Relaxed structures from a DFT study of the recoil ejection of F from the surface of a rearranged form of amorphous SiO2 with F

They can include metastable forms, forms that only their symmetry keeps from distorting, and reference structures, such as a clean host or a free molecule. Many lattices were held, and may come from another functional. Learned potentials proposed many of the starting structures, and made any amorphous part.

A slab (6 F, 6 H, 54 O and 29 Si atoms), relaxed in r2SCAN with the first 34 atoms held:
95
Lattice="12.0482 0 0 -0.1842 12.0409 0 0 0 24.7" pbc="T T F"
H 6.495 8.504 2
H 1.397 2.37 2.221
H 5.891 4.253 2.189
H 11.44 11.547 2.235
O 0.269 11.59 2.618
O 0.771 2.226 2.933
O 8.161 3.645 3.092
H 10.633 4.226 3.212
Si 6.606 3.958 3.436
Si 6.571 8.685 3.449
Si 0.771 0.764 3.654
O 7.192 10.182 3.744
H 2.94 4.14 3.884
Si 9.444 3.98 4.027
O 5.941 2.668 4.147
O 7.549 7.546 4.092
O 5.076 8.57 4.086
O 2.237 0.405 4.21
O 6.488 5.182 4.481
O 9.145 0.083 4.704
O 11.695 0.874 4.784
O 9.067 5.368 4.81
O 3.884 10.753 4.875
O 9.703 2.679 4.951
Si 7.654 6.183 4.968
Si 7.948 10.878 5
Si 3.326 0.06 5.346
Si 10.2 1.178 5.301
Si 4.285 9.267 5.312
O 8.806 9.659 5.647
O 2.967 8.441 5.835
O 6.863 11.426 6.101
O 5.329 9.28 6.562
O 2.308 11.819 6.685
Si 2.825 4.303 5.306
O 4.429 1.192 5.64
Si 5.243 2.579 5.617
O 2.623 5.863 5.619
O 4.22 3.782 5.934
O 1.6 3.469 5.967
O 7.493 6.422 6.542
Si 2.891 7.051 6.657
O 6.341 2.725 6.787
O 10.255 1.121 6.925
Si 9.217 9.654 7.24
O 4.375 6.902 7.329
O 11.473 3.381 7.422
Si 1.036 3.305 7.477
O 8.822 3.254 7.591
O 10.656 10.292 7.605
O 1.69 7.07 7.745
O 9.207 8.114 7.678
Si 6.967 11.531 7.708
Si 10.223 2.47 7.848
Si 5.217 8.209 7.833
Si 7.419 2.533 7.948
Si 7.999 7.067 7.921
Si 2.079 0.369 8.142
O 7.725 0.946 8.079
O 1.563 1.901 8.059
O 8.07 10.42 8.118
O 1.51 4.54 8.412
O 6.655 7.805 8.456
O 5.561 11.367 8.481
O 0.675 11.526 8.739
Si 1.027 6.038 8.81
O 11.452 6.15 8.806
O 8.701 6.03 8.944
O 4.325 8.819 9.029
Si 11.325 10.768 9.015
O 3.388 0.364 9.103
O 10.335 2.117 9.414
O 6.953 2.975 9.435
Si 10.118 6.12 9.735
Si 4.619 11.9 9.705
O 11.628 9.457 9.917
O 10.241 11.632 9.856
O 1.589 6.388 10.282
O 5.617 0.998 10.505
Si 9.891 0.982 10.473
F 10.179 4.815 10.623
Si 4.192 9.124 10.603
Si 6.928 1.924 10.681
O 10.129 7.413 10.699
O 8.3 1.051 10.777
O 4.32 10.718 10.767
O 2.791 8.589 11.168
Si 11.102 8.605 11.182
F 5.361 8.419 11.395
Si 1.767 7.4 11.524
F 10.634 1.226 11.841
F 6.775 2.749 12.01
O 0.343 8.019 11.952
F 10.286 9.51 12.176
F 2.326 6.588 12.748
